Relaxed structures: Ca2Co2N3

Hydrostatic pressure was applied to Ca2Co2N3. The atoms and the lattice relaxed at each pressure.

Ca2Co2N3 (C2/m), at 5 GPa, spin-polarized, relaxed in PBEsol (VASP):
{"group": "C2/m", "cell": {"a": 9.755, "b": 3.255, "c": 5.422, "beta": 107.18}, "sites": [["Ca", "4i", 0.1019, 0.5, 0.308], ["Co", "4i", 0.1651, 0, 0.9042], ["N", "2a", 0, 0, 0], ["N", "4i", 0.1982, 0.5, 0.7587]]}

Ca2Co2N3 (C2/m), at 10 GPa, spin-polarized, relaxed in PBEsol (VASP):
{"group": "C2/m", "cell": {"a": 9.667, "b": 3.205, "c": 5.38, "beta": 106.91}, "sites": [["Ca", "4i", 0.1022, 0.5, 0.3101], ["Co", "4i", 0.1643, 0, 0.9011], ["N", "2a", 0, 0, 0], ["N", "4i", 0.2011, 0.5, 0.7561]]}

Ca2Co2N3 (C2/m), at 15 GPa, spin-polarized, relaxed in PBEsol (VASP):
{"group": "C2/m", "cell": {"a": 9.594, "b": 3.158, "c": 5.343, "beta": 106.7}, "sites": [["Ca", "4i", 0.1021, 0.5, 0.3118], ["Co", "4i", 0.1637, 0, 0.8983], ["N", "2a", 0, 0, 0], ["N", "4i", 0.2038, 0.5, 0.7539]]}

Ca2Co2N3 (C2/m), at 20 GPa, spin-polarized, relaxed in PBEsol (VASP):
{"group": "C2/m", "cell": {"a": 9.539, "b": 3.114, "c": 5.306, "beta": 106.47}, "sites": [["Ca", "4i", 0.1018, 0.5, 0.3135], ["Co", "4i", 0.163, 0, 0.8957], ["N", "2a", 0, 0, 0], ["N", "4i", 0.2067, 0.5, 0.7523]]}
